Relaxed structures: P63/mmc Nb2AlC(0001) on Amm2 BaTiO3(010)

11 cells of Nb2AlC(0001) on 4 of BaTiO3(010), with [5-4-10] along [100]; the film is strained by +3.0% and −4.1% in the plane and +0.6% along its normal. The learned potential PET-MAD placed the film on the substrate, for up to three pairs of terminations. DFT then relaxed up to 6 Å on each side of the interface, with the rest of the substrate held and the rest of the film rigid, and the same atoms of each slab alone.

The interface (22 Al, 28 Ba, 22 C, 44 Nb, 84 O and 28 Ti atoms), relaxed in r2SCAN+rVV10:
228
Lattice="7.9432 0 0 0 11.3665 0 0 0 46.08" pbc="T T F"
O 1.984 1.417 6.641
O 5.955 1.417 6.641
O 1.984 7.101 6.641
O 5.955 7.101 6.641
Ba 0.003 0.006 7.701
Ba 3.975 0.006 7.701
Ba 0.003 5.689 7.701
Ba 3.975 5.689 7.701
O 3.967 3.015 7.798
O 7.938 3.015 7.798
O 3.967 8.698 7.798
O 7.938 8.698 7.798
Ti 1.995 2.628 7.884
Ti 5.967 2.628 7.884
Ti 1.995 8.311 7.884
Ti 5.967 8.311 7.884
O 1.982 4.432 9.185
O 5.954 4.432 9.185
O 1.982 10.115 9.185
O 5.954 10.115 9.185
O 1.986 1.513 9.304
O 5.958 1.513 9.304
O 1.986 7.196 9.304
O 5.958 7.196 9.304
O 3.968 0.065 10.634
O 7.94 0.065 10.634
Ti 1.992 5.599 10.63
Ti 5.964 5.599 10.63
O 3.968 5.748 10.634
O 7.94 5.748 10.634
Ti 1.992 11.283 10.63
Ti 5.964 11.283 10.63
Ba 0.003 2.854 10.684
Ba 3.974 2.854 10.684
Ba 0.003 8.537 10.684
Ba 3.974 8.537 10.684
O 1.986 4.354 12.048
O 5.957 4.354 12.048
O 1.986 10.038 12.048
O 5.957 10.038 12.048
O 1.986 1.513 12.094
O 5.957 1.513 12.094
O 1.986 7.196 12.094
O 5.957 7.196 12.094
Ba 0 0.007 13.488
Ba 3.972 0.007 13.488
Ti 1.986 2.783 13.488
Ti 5.957 2.783 13.488
O 0 2.919 13.488
O 3.972 2.919 13.488
Ba 0 5.691 13.488
Ba 3.972 5.691 13.488
Ti 1.986 8.466 13.488
Ti 5.957 8.466 13.488
O 0 8.603 13.488
O 3.972 8.603 13.488
O 1.986 1.513 14.882
O 5.957 1.513 14.882
O 1.986 4.354 14.928
O 5.957 4.354 14.928
O 1.986 7.196 14.882
O 5.957 7.196 14.882
O 1.986 10.038 14.928
O 5.957 10.038 14.928
O 0 0.078 16.322
O 3.972 0.078 16.322
Ba 0 2.849 16.322
Ba 3.972 2.849 16.322
Ti 1.986 5.625 16.322
Ti 5.957 5.625 16.322
O 0 5.761 16.322
O 3.972 5.761 16.322
Ba 0 8.532 16.322
Ba 3.972 8.532 16.322
Ti 1.986 11.308 16.322
Ti 5.957 11.308 16.322
O 1.986 4.354 17.716
O 5.957 4.354 17.716
O 1.986 10.038 17.716
O 5.957 10.038 17.716
O 1.986 1.513 17.762
O 5.957 1.513 17.762
O 1.986 7.196 17.762
O 5.957 7.196 17.762
Ba 0 0.007 19.156
Ba 3.972 0.007 19.156
Ti 1.986 2.783 19.156
Ti 5.957 2.783 19.156
O 0 2.919 19.156
O 3.972 2.919 19.156
Ba 0 5.691 19.156
Ba 3.972 5.691 19.156
Ti 1.986 8.466 19.156
Ti 5.957 8.466 19.156
O 0 8.603 19.156
O 3.972 8.603 19.156
O 5.963 1.442 20.604
O 1.984 1.456 20.604
O 1.977 4.315 20.635
O 5.962 4.313 20.636
O 1.983 7.151 20.612
O 5.953 7.151 20.55
O 1.996 10.002 20.689
O 5.954 9.992 20.672
Ti 1.98 0.053 21.933
Ba 3.994 2.888 21.916
Ba 7.915 2.891 21.93
Ti 1.977 5.669 21.895
O 0.008 0.024 22.05
O 3.934 5.732 22.005
O 0.025 5.775 22.015
Ti 5.975 5.79 21.965
Ba 3.975 8.568 21.983
Ba 7.926 8.573 22.013
Ti 5.963 11.35 21.957
O 3.981 0.067 22.064
O 5.932 7.188 23.29
O 1.951 1.48 23.473
O 6.063 1.51 23.504
O 1.914 4.286 23.494
O 6.061 4.324 23.522
O 5.926 9.962 23.6
O 1.969 7.282 23.659
O 1.989 10.026 23.698
Ba 3.974 5.76 24.643
Ba 4.018 0.076 24.738
Ti 2.025 2.871 24.727
Ti 5.815 2.902 24.733
O 4 2.958 24.73
Ba 7.92 5.745 24.738
Ba 7.939 0.137 24.773
Ti 1.926 8.647 24.91
Ti 5.955 8.596 25.069
O 7.888 8.64 25.313
O 0.309 2.894 25.45
O 3.798 8.688 25.641
O 5.875 6.873 25.804
O 2.338 1.218 26.392
O 5.854 1.845 26.38
O 2.133 6.053 26.444
Nb 7.798 8.873 27.557
Nb 1.22 2.585 27.665
Nb 2.687 7.776 27.68
Nb 4.811 9.76 27.706
Nb 6.876 0.587 27.837
Nb 4.076 1.599 27.803
Nb 6.229 3.564 27.813
Nb 3.32 4.737 27.775
Nb 5.63 6.691 27.755
Nb 1.924 10.93 27.808
Nb 0.602 5.733 27.887
C 4.399 8.083 28.946
C 6.527 10.154 28.947
C 0.713 0.893 28.983
C 2.89 2.953 28.983
C 0.011 3.986 28.963
C 5.09 5 29
C 7.292 7.112 28.953
C 1.484 9.133 28.955
C 3.651 11.214 28.98
C 5.785 1.925 29.104
C 2.226 6.081 29.101
Nb 6.085 8.456 30.198
Nb 3.189 9.473 30.221
Nb 0.29 10.501 30.228
Nb 5.326 0.162 30.253
Nb 2.435 1.222 30.261
Nb 7.531 2.267 30.256
Nb 4.608 3.295 30.28
Nb 1.728 4.299 30.257
Nb 6.787 5.359 30.271
Nb 3.93 6.38 30.274
Nb 1.011 7.467 30.258
Al 7.09 0.523 32.498
Al 4.202 1.557 32.498
Al 1.313 2.59 32.498
Al 6.368 3.623 32.498
Al 3.48 4.657 32.498
Al 0.591 5.69 32.498
Al 5.646 6.723 32.498
Al 2.758 7.757 32.498
Al 7.812 8.79 32.498
Al 4.924 9.823 32.498
Al 2.035 10.857 32.498
Nb 5.387 0.185 34.741
Nb 2.499 1.218 34.741
Nb 7.553 2.252 34.741
Nb 4.665 3.285 34.741
Nb 1.777 4.318 34.741
Nb 6.831 5.352 34.741
Nb 3.943 6.385 34.741
Nb 1.054 7.418 34.741
Nb 6.109 8.452 34.741
Nb 3.221 9.485 34.741
Nb 0.332 10.518 34.741
C 0.795 0.874 36.001
C 5.85 1.907 36.001
C 2.961 2.94 36.001
C 0.073 3.974 36.001
C 5.128 5.007 36.001
C 2.239 6.04 36.001
C 7.294 7.074 36.001
C 4.405 8.107 36.001
C 1.517 9.14 36.001
C 6.572 10.174 36.001
C 3.683 11.207 36.001
Nb 7.038 0.529 37.245
Nb 4.15 1.562 37.245
Nb 1.261 2.596 37.245
Nb 6.316 3.629 37.245
Nb 3.427 4.662 37.245
Nb 0.539 5.696 37.245
Nb 5.594 6.729 37.245
Nb 2.705 7.762 37.245
Nb 7.76 8.796 37.245
Nb 4.872 9.829 37.245
Nb 1.983 10.862 37.245
Al 5.335 0.197 39.473
Al 2.446 1.23 39.473
Al 7.501 2.264 39.473
Al 4.613 3.297 39.473
Al 1.724 4.33 39.473
Al 6.779 5.364 39.473
Al 3.89 6.397 39.473
Al 1.002 7.43 39.473
Al 6.057 8.464 39.473
Al 3.168 9.497 39.473
Al 0.28 10.53 39.473

The strained slab of P63/mmc Nb2AlC(0001) alone (22 Al, 22 C and 44 Nb atoms), relaxed in r2SCAN+rVV10:
88
Lattice="7.9432 0 0 0 11.3665 0 0 0 25.6" pbc="T T F"
Nb 6.984 0.528 6.954
Nb 4.096 1.561 6.954
Nb 1.207 2.595 6.954
Nb 6.262 3.628 6.954
Nb 3.374 4.661 6.953
Nb 0.485 5.695 6.954
Nb 5.54 6.728 6.953
Nb 2.651 7.761 6.954
Nb 7.706 8.795 6.953
Nb 4.818 9.828 6.954
Nb 1.929 10.861 6.954
C 0.733 0.865 8.147
C 5.787 1.898 8.147
C 2.899 2.932 8.147
C 0.01 3.965 8.147
C 5.065 4.998 8.147
C 2.177 6.031 8.147
C 7.231 7.065 8.147
C 4.343 8.098 8.147
C 1.454 9.131 8.147
C 6.509 10.165 8.147
C 3.621 11.198 8.147
Nb 5.313 0.166 9.41
Nb 2.424 1.199 9.41
Nb 7.479 2.233 9.41
Nb 4.59 3.266 9.41
Nb 1.702 4.299 9.411
Nb 6.757 5.333 9.41
Nb 3.868 6.366 9.411
Nb 0.98 7.399 9.41
Nb 6.035 8.432 9.411
Nb 3.146 9.466 9.41
Nb 0.258 10.499 9.411
Al 7.06 0.51 11.661
Al 4.171 1.543 11.661
Al 1.283 2.576 11.661
Al 6.338 3.61 11.661
Al 3.449 4.643 11.661
Al 0.561 5.676 11.661
Al 5.616 6.71 11.661
Al 2.727 7.743 11.661
Al 7.782 8.776 11.661
Al 4.893 9.81 11.661
Al 2.005 10.843 11.661
Nb 5.357 0.172 13.904
Nb 2.468 1.205 13.904
Nb 7.523 2.238 13.904
Nb 4.635 3.272 13.904
Nb 1.746 4.305 13.904
Nb 6.801 5.338 13.904
Nb 3.912 6.372 13.904
Nb 1.024 7.405 13.904
Nb 6.079 8.438 13.904
Nb 3.19 9.472 13.904
Nb 0.302 10.505 13.904
C 0.765 0.86 15.165
C 5.819 1.894 15.165
C 2.931 2.927 15.165
C 0.042 3.96 15.165
C 5.097 4.994 15.165
C 2.209 6.027 15.165
C 7.263 7.06 15.165
C 4.375 8.094 15.165
C 1.487 9.127 15.165
C 6.541 10.16 15.165
C 3.653 11.193 15.165
Nb 7.008 0.516 16.408
Nb 4.119 1.549 16.408
Nb 1.231 2.582 16.408
Nb 6.286 3.616 16.408
Nb 3.397 4.649 16.408
Nb 0.509 5.682 16.408
Nb 5.563 6.716 16.408
Nb 2.675 7.749 16.408
Nb 7.73 8.782 16.408
Nb 4.841 9.816 16.408
Nb 1.953 10.849 16.408
Al 5.304 0.183 18.636
Al 2.416 1.217 18.636
Al 7.471 2.25 18.636
Al 4.582 3.283 18.636
Al 1.694 4.317 18.636
Al 6.748 5.35 18.636
Al 3.86 6.384 18.636
Al 0.972 7.417 18.636
Al 6.026 8.45 18.636
Al 3.138 9.483 18.636
Al 0.25 10.517 18.636

The interface (22 Al, 28 Ba, 22 C, 44 Nb, 84 O and 28 Ti atoms), relaxed in r2SCAN+rVV10:
228
Lattice="7.9432 0 0 0 11.3665 0 0 0 46.08" pbc="T T F"
O 1.984 1.417 6.582
O 5.955 1.417 6.582
O 1.984 7.101 6.582
O 5.955 7.101 6.582
Ba 0.003 0.006 7.641
Ba 3.975 0.006 7.641
Ba 0.003 5.689 7.641
Ba 3.975 5.689 7.641
O 3.967 3.015 7.739
O 7.938 3.015 7.739
O 3.967 8.698 7.739
O 7.938 8.698 7.739
Ti 1.995 2.628 7.824
Ti 5.967 2.628 7.824
Ti 1.995 8.311 7.824
Ti 5.967 8.311 7.824
O 1.982 4.432 9.125
O 5.954 4.432 9.125
O 1.982 10.115 9.125
O 5.954 10.115 9.125
O 1.986 1.513 9.244
O 5.958 1.513 9.244
O 1.986 7.196 9.244
O 5.958 7.196 9.244
O 3.968 0.065 10.574
O 7.94 0.065 10.574
Ba 0.003 2.854 10.624
Ba 3.974 2.854 10.624
Ti 1.992 5.599 10.57
Ti 5.964 5.599 10.57
O 3.968 5.748 10.574
O 7.94 5.748 10.574
Ba 0.003 8.537 10.624
Ba 3.974 8.537 10.624
Ti 1.992 11.283 10.57
Ti 5.964 11.283 10.57
O 1.986 1.513 12.034
O 5.957 1.513 12.034
O 1.986 4.354 11.988
O 5.957 4.354 11.988
O 1.986 7.196 12.034
O 5.957 7.196 12.034
O 1.986 10.038 11.988
O 5.957 10.038 11.988
Ba 0 0.007 13.428
Ba 3.972 0.007 13.428
Ti 1.986 2.783 13.428
Ti 5.957 2.783 13.428
O 0 2.919 13.428
O 3.972 2.919 13.428
Ba 0 5.691 13.428
Ba 3.972 5.691 13.428
Ti 1.986 8.466 13.428
Ti 5.957 8.466 13.428
O 0 8.603 13.428
O 3.972 8.603 13.428
O 1.986 1.513 14.822
O 5.957 1.513 14.822
O 1.986 7.196 14.822
O 5.957 7.196 14.822
O 1.986 4.354 14.868
O 5.957 4.354 14.868
O 1.986 10.038 14.868
O 5.957 10.038 14.868
O 0 0.078 16.262
O 3.972 0.078 16.262
Ba 0 2.849 16.262
Ba 3.972 2.849 16.262
Ti 1.986 5.625 16.262
Ti 5.957 5.625 16.262
O 0 5.761 16.262
O 3.972 5.761 16.262
Ba 0 8.532 16.262
Ba 3.972 8.532 16.262
Ti 1.986 11.308 16.262
Ti 5.957 11.308 16.262
O 1.986 1.513 17.703
O 5.957 1.513 17.703
O 1.986 4.354 17.656
O 5.957 4.354 17.656
O 1.986 7.196 17.703
O 5.957 7.196 17.703
O 1.986 10.038 17.656
O 5.957 10.038 17.656
Ba 0 0.007 19.096
Ba 3.972 0.007 19.096
Ti 1.986 2.783 19.096
Ti 5.957 2.783 19.096
O 0 2.919 19.096
O 3.972 2.919 19.096
Ba 0 5.691 19.096
Ba 3.972 5.691 19.096
Ti 1.986 8.466 19.096
Ti 5.957 8.466 19.096
O 0 8.603 19.096
O 3.972 8.603 19.096
O 1.985 1.484 20.542
O 5.952 1.476 20.523
O 1.99 7.159 20.517
O 5.961 7.167 20.526
O 1.988 4.342 20.587
O 5.957 4.336 20.58
O 1.986 10.014 20.602
O 5.956 10.022 20.595
Ti 5.952 0 21.896
Ba 0.001 2.898 21.888
Ba 3.965 2.894 21.88
Ti 1.994 5.728 21.874
Ti 5.968 5.69 21.884
Ba 0 8.58 21.93
Ba 3.983 8.575 21.922
Ti 1.973 11.333 21.922
O 3.967 0.075 22
O 7.941 0.085 21.976
O 0.003 5.769 21.957
O 3.979 5.772 21.966
O 5.991 1.546 23.348
O 1.954 7.238 23.327
O 5.998 4.421 23.423
O 5.957 7.239 23.402
O 1.996 1.503 23.475
O 2.016 4.422 23.465
O 1.922 10.078 23.465
O 5.952 10.104 23.482
Ti 1.955 2.917 24.601
Ti 5.904 2.853 24.611
O 0.088 3.028 24.733
O 4.028 2.994 24.663
Ba 4.021 5.797 24.734
Ba 7.931 5.813 24.727
Ti 2.061 8.481 24.717
Ti 6.006 8.542 24.73
O 3.886 8.699 24.7
Ba 3.991 0.066 24.761
Ba 7.898 0.086 24.771
O 7.879 8.647 24.887
O 1.999 7.012 26.02
O 6.036 1.773 26.128
O 5.667 7.403 26.205
O 2.123 2.404 26.513
Al 6.139 2.151 27.846
Al 1.94 6.648 27.758
Al 2.576 9.728 27.769
Al 5.682 10.488 27.84
Al 3.076 1.476 27.878
Al 1.159 3.3 27.857
Al 4.185 4.38 27.94
Al 6.809 5.105 27.88
Al 5.075 7.545 27.877
Al 7.727 8.723 27.949
Al 0.472 0.127 28.076
Nb 2.335 4.733 30.024
Nb 0.154 6.781 29.993
Nb 3.08 7.856 30.001
Nb 6.658 0.572 30.13
Nb 1.599 1.612 30.13
Nb 4.493 2.654 30.058
Nb 7.386 3.646 30.103
Nb 5.236 5.759 30.103
Nb 5.972 8.866 30.123
Nb 3.789 10.943 30.055
Nb 0.917 9.877 30.182
C 4.953 0.93 31.347
C 2.797 3.008 31.323
C 5.68 4.021 31.339
C 0.626 5.056 31.295
C 3.511 6.105 31.291
C 6.427 7.123 31.334
C 1.364 8.119 31.315
C 4.241 9.204 31.321
C 7.842 1.942 31.378
C 7.142 10.221 31.39
C 2.098 11.263 31.373
Nb 0.378 0.223 32.63
Nb 3.261 1.268 32.602
Nb 6.137 2.302 32.599
Nb 1.097 3.334 32.593
Nb 3.972 4.371 32.572
Nb 6.882 5.396 32.58
Nb 1.816 6.414 32.556
Nb 4.697 7.459 32.569
Nb 7.609 8.469 32.598
Nb 2.553 9.515 32.593
Nb 5.419 10.564 32.599
Al 6.575 0.569 34.838
Al 1.52 1.602 34.838
Al 4.408 2.636 34.838
Al 7.297 3.669 34.838
Al 2.242 4.702 34.838
Al 5.13 5.736 34.838
Al 0.076 6.769 34.838
Al 2.964 7.802 34.838
Al 5.852 8.836 34.838
Al 0.798 9.869 34.838
Al 3.686 10.902 34.838
Nb 0.341 0.229 37.083
Nb 3.229 1.262 37.083
Nb 6.118 2.296 37.083
Nb 1.063 3.329 37.083
Nb 3.951 4.362 37.083
Nb 6.84 5.396 37.083
Nb 1.785 6.429 37.083
Nb 4.674 7.463 37.083
Nb 7.562 8.496 37.083
Nb 2.507 9.529 37.083
Nb 5.396 10.562 37.083
C 4.934 0.923 38.357
C 7.823 1.956 38.357
C 2.768 2.99 38.357
C 5.656 4.023 38.357
C 0.602 5.056 38.357
C 3.49 6.09 38.357
C 6.378 7.123 38.357
C 1.324 8.156 38.357
C 4.212 9.19 38.357
C 7.101 10.223 38.357
C 2.046 11.256 38.357
Nb 6.639 0.581 39.536
Nb 1.584 1.615 39.536
Nb 4.472 2.648 39.536
Nb 7.361 3.681 39.536
Nb 2.306 4.715 39.536
Nb 5.194 5.748 39.536
Nb 0.14 6.781 39.536
Nb 3.028 7.815 39.536
Nb 5.917 8.848 39.536
Nb 0.862 9.881 39.536
Nb 3.75 10.915 39.536

The strained slab of P63/mmc Nb2AlC(0001) alone (22 Al, 22 C and 44 Nb atoms), relaxed in r2SCAN+rVV10:
88
Lattice="7.9432 0 0 0 11.3665 0 0 0 25.6" pbc="T T F"
Al 0.483 0.257 6.959
Al 3.37 1.291 6.959
Al 6.259 2.324 6.959
Al 1.205 3.357 6.959
Al 4.093 4.391 6.959
Al 6.981 5.424 6.959
Al 1.927 6.457 6.958
Al 4.815 7.491 6.959
Al 7.704 8.524 6.958
Al 2.649 9.557 6.958
Al 5.537 10.591 6.958
Nb 6.71 0.609 9.186
Nb 1.655 1.643 9.187
Nb 4.544 2.676 9.186
Nb 7.432 3.709 9.186
Nb 2.378 4.743 9.186
Nb 5.266 5.776 9.186
Nb 0.211 6.809 9.186
Nb 3.1 7.843 9.186
Nb 5.988 8.876 9.186
Nb 0.933 9.909 9.186
Nb 3.822 10.943 9.186
C 4.994 0.942 10.442
C 7.883 1.975 10.442
C 2.828 3.009 10.442
C 5.717 4.042 10.442
C 0.662 5.075 10.442
C 3.55 6.108 10.442
C 6.439 7.142 10.442
C 1.384 8.175 10.442
C 4.272 9.208 10.442
C 7.161 10.242 10.442
C 2.106 11.275 10.442
Nb 0.398 0.242 11.699
Nb 3.286 1.276 11.699
Nb 6.175 2.309 11.699
Nb 1.12 3.342 11.699
Nb 4.008 4.375 11.699
Nb 6.897 5.409 11.699
Nb 1.842 6.442 11.699
Nb 4.73 7.476 11.699
Nb 7.619 8.509 11.699
Nb 2.564 9.542 11.699
Nb 5.452 10.575 11.699
Al 6.62 0.589 13.939
Al 1.565 1.622 13.939
Al 4.454 2.655 13.939
Al 7.342 3.689 13.939
Al 2.288 4.722 13.939
Al 5.176 5.755 13.939
Al 0.121 6.788 13.939
Al 3.01 7.822 13.939
Al 5.898 8.855 13.939
Al 0.843 9.889 13.939
Al 3.732 10.922 13.939
Nb 0.387 0.249 16.184
Nb 3.275 1.282 16.184
Nb 6.163 2.315 16.184
Nb 1.109 3.349 16.184
Nb 3.997 4.382 16.184
Nb 6.885 5.415 16.184
Nb 1.831 6.449 16.184
Nb 4.719 7.482 16.184
Nb 7.608 8.515 16.184
Nb 2.553 9.549 16.184
Nb 5.441 10.582 16.184
C 4.98 0.942 17.458
C 7.868 1.976 17.458
C 2.813 3.009 17.458
C 5.702 4.042 17.458
C 0.647 5.076 17.458
C 3.536 6.109 17.458
C 6.424 7.142 17.458
C 1.369 8.176 17.458
C 4.258 9.209 17.458
C 7.146 10.242 17.458
C 2.091 11.276 17.458
Nb 6.684 0.601 18.637
Nb 1.63 1.634 18.637
Nb 4.518 2.668 18.637
Nb 7.406 3.701 18.637
Nb 2.352 4.734 18.637
Nb 5.24 5.768 18.637
Nb 0.185 6.801 18.637
Nb 3.074 7.834 18.637
Nb 5.962 8.867 18.637
Nb 0.907 9.901 18.637
Nb 3.796 10.934 18.637
